Relaxed structures: I-4 Cu2ZnGeTe4(001) on Fd-3m Si(100)

2 cells of Cu2ZnGeTe4(001) on 5 of Si(100), with [1-10] along [01-3]; the film is strained by +1.3% and +1.3% in the plane and −1.6% along its normal. The learned potential PET-MAD placed the film on the substrate, for up to three pairs of terminations. DFT then relaxed up to 6 Å on each side of the interface, with the rest of the substrate held and the rest of the film rigid, and the same atoms of each slab alone.

The interface (16 Cu, 8 Ge, 10 H, 85 Si, 32 Te and 8 Zn atoms), relaxed in r2SCAN+rVV10:
159
Lattice="3.8403 7.6806 0 -7.6806 3.8403 0 0 0 60.48" pbc="T T F"
H -1.918 1.659 7.11
H -5.758 5.5 7.11
H -1.918 5.5 7.11
H 1.923 5.5 7.11
H -1.918 9.34 7.11
H -5.766 3.691 8.26
H -1.926 3.691 8.26
H -5.766 7.531 8.26
H -1.926 7.531 8.26
H 1.915 7.531 8.26
Si -1.921 2.223 8.483
Si -5.761 6.063 8.483
Si -1.92 6.063 8.483
Si 1.92 6.063 8.483
Si -1.921 9.904 8.483
Si -0.001 1.895 9.775
Si -3.842 5.736 9.775
Si -0.001 5.736 9.775
Si -3.842 9.576 9.775
Si -0.001 9.576 9.775
Si -3.84 3.818 11.131
Si 0 3.818 11.131
Si -3.84 7.658 11.131
Si 0 7.658 11.131
Si -3.84 11.498 11.131
Si -5.761 3.842 12.487
Si -1.921 3.842 12.487
Si 1.92 3.842 12.487
Si -1.921 7.683 12.487
Si 1.92 7.683 12.487
Si -1.92 1.92 13.842
Si -5.76 5.76 13.842
Si -1.92 5.76 13.842
Si 1.92 5.76 13.842
Si -1.92 9.601 13.842
Si -3.84 1.92 15.2
Si 0 1.92 15.2
Si -3.84 5.76 15.2
Si 0 5.76 15.2
Si -3.84 9.601 15.2
Si 0 0 16.557
Si -3.84 3.84 16.557
Si 0 3.84 16.557
Si -3.84 7.681 16.557
Si 0 7.681 16.557
Si -5.76 3.84 17.915
Si -1.92 3.84 17.915
Si 1.92 3.84 17.915
Si -1.92 7.681 17.915
Si 1.92 7.681 17.915
Si -1.92 1.92 19.273
Si -5.76 5.76 19.273
Si -1.92 5.76 19.273
Si 1.92 5.76 19.273
Si -1.92 9.601 19.273
Si -3.84 1.92 20.631
Si 0 1.92 20.631
Si -3.84 5.76 20.631
Si 0 5.76 20.631
Si -3.84 9.601 20.631
Si 0 0 21.988
Si -3.84 3.84 21.988
Si 0 3.84 21.988
Si -3.84 7.681 21.988
Si 0 7.681 21.988
Si -5.76 3.84 23.346
Si -1.92 3.84 23.346
Si 1.92 3.84 23.346
Si -1.92 7.681 23.346
Si 1.92 7.681 23.346
Si -1.92 1.92 24.704
Si -5.76 5.76 24.704
Si -1.92 5.76 24.704
Si 1.92 5.76 24.704
Si -1.92 9.601 24.704
Si -3.835 5.815 26.041
Si -0.001 9.544 26.023
Si -0.012 1.859 26.089
Si 0.01 5.708 26.092
Si -3.848 9.699 26.071
Si -3.885 3.823 27.267
Si 0.008 3.746 27.441
Si 0.048 7.647 27.436
Si -3.83 7.787 27.363
Si -0.031 0.018 27.606
Si -2.025 3.783 28.654
Si -5.713 7.634 28.741
Si -1.906 7.766 28.722
Si -5.649 3.816 28.822
Si 1.84 7.596 29.006
Si -2.485 5.787 29.789
Si -4.913 5.75 29.962
Si -2.647 1.989 30.104
Si -1.292 9.609 30.12
Si 1.727 5.537 30.248
Ge -0.55 5.458 31.149
Cu -4.687 8.661 31.993
Te -2.61 10.058 32.314
Te -1.579 3.24 32.36
Te -4.941 6.105 32.489
Te 0.427 7.351 32.689
Zn 0.507 2.42 33.826
Cu -3.283 4.563 33.823
Zn -1.456 8.471 34.04
Cu 2.271 6.412 34.081
Te -0.339 0.504 35.391
Te -4.2 2.719 35.429
Te 1.462 4.45 35.384
Te -2.278 6.378 35.388
Ge -2.301 1.596 36.893
Cu -6.14 3.516 36.89
Cu -0.38 5.436 36.89
Ge -4.221 7.357 36.893
Te -1.285 3.528 38.379
Te -5.242 5.427 38.379
Te 0.519 7.348 38.379
Te -3.206 9.289 38.379
Cu 0.579 2.564 39.827
Zn -3.261 4.483 39.828
Zn 2.499 6.403 39.828
Cu -1.341 8.325 39.827
Te -0.387 0.699 41.276
Te -4.207 2.502 41.278
Te 1.553 4.423 41.278
Te -2.307 6.46 41.276
Cu -2.3 1.595 42.761
Ge -6.141 3.516 42.764
Ge -0.381 5.437 42.764
Cu -4.22 7.356 42.761
Te -1.401 3.507 44.249
Te -5.126 5.448 44.249
Te 0.635 7.369 44.249
Te -3.321 9.268 44.249
Zn 0.579 2.563 45.698
Cu -3.261 4.484 45.698
Cu 2.5 6.404 45.698
Zn -1.341 8.323 45.698
Te -0.367 0.582 47.148
Te -4.227 2.619 47.147
Te 1.533 4.54 47.147
Te -2.287 6.343 47.148
Ge -2.301 1.596 48.634
Cu -6.14 3.516 48.631
Cu -0.38 5.436 48.631
Ge -4.221 7.357 48.634
Te 0.437 7.399 50.049
Te -1.284 3.503 50.085
Te -5.222 5.454 50.195
Te -3.261 9.328 50.179
Cu 0.558 2.599 51.619
Zn -3.167 4.591 51.606
Zn 2.335 6.305 51.63
Cu -1.321 8.409 51.71
Cu 1.221 8.489 52.329
Te -0.182 0.563 53.101
Te 0.832 4.704 53.092
Te -1.613 6.169 53.086
Te -4.053 2.692 53.296
Ge -2.793 9.625 53.408

The strained slab of I-4 Cu2ZnGeTe4(001) alone (16 Cu, 8 Ge, 32 Te and 8 Zn atoms), relaxed in r2SCAN+rVV10:
64
Lattice="3.8403 7.6806 0 -7.6806 3.8403 0 0 0 34.56" pbc="T T F"
Ge 0.724 5.031 6.702
Te -5.336 5.39 6.851
Te 0.571 7.571 6.929
Te -3.173 9.698 6.97
Cu -4.817 7.844 7.092
Te -1.419 3.655 7.161
Zn 0.425 2.236 8.426
Cu -3.494 4.663 8.428
Cu 2.303 6.206 8.42
Zn -1.531 8.328 8.399
Te -4.256 2.625 9.898
Te -0.49 0.331 9.959
Te 1.393 4.33 9.979
Te -2.312 6.333 9.952
Ge -2.345 1.558 11.421
Cu -6.184 3.477 11.418
Cu -0.424 5.397 11.418
Ge -4.265 7.318 11.421
Te -1.329 3.49 12.906
Te -5.286 5.389 12.906
Te 0.475 7.309 12.906
Te -3.25 9.25 12.906
Cu 0.535 2.525 14.355
Zn -3.305 4.444 14.356
Zn 2.455 6.364 14.356
Cu -1.385 8.286 14.355
Te -0.431 0.661 15.804
Te -4.252 2.464 15.806
Te 1.509 4.384 15.806
Te -2.351 6.421 15.804
Cu -2.344 1.557 17.288
Ge -6.186 3.478 17.291
Ge -0.425 5.398 17.291
Cu -4.264 7.317 17.288
Te -1.446 3.469 18.777
Te -5.17 5.41 18.777
Te 0.591 7.33 18.777
Te -3.366 9.229 18.777
Zn 0.535 2.524 20.226
Cu -3.305 4.446 20.225
Cu 2.455 6.366 20.225
Zn -1.385 8.284 20.226
Te -0.411 0.544 21.676
Te -4.271 2.581 21.674
Te 1.489 4.501 21.674
Te -2.332 6.304 21.676
Ge -2.345 1.558 23.162
Cu -6.184 3.477 23.159
Cu -0.424 5.397 23.159
Ge -4.265 7.318 23.162
Te -1.328 3.464 24.612
Te 0.393 7.361 24.576
Te -5.266 5.415 24.723
Te -3.306 9.289 24.706
Cu 0.514 2.56 26.147
Zn -3.211 4.553 26.134
Zn 2.291 6.266 26.158
Cu -1.365 8.371 26.237
Cu 1.176 8.45 26.857
Te -0.226 0.524 27.628
Te 0.788 4.666 27.619
Te -1.657 6.13 27.614
Te -4.097 2.653 27.823
Ge -2.837 9.586 27.936
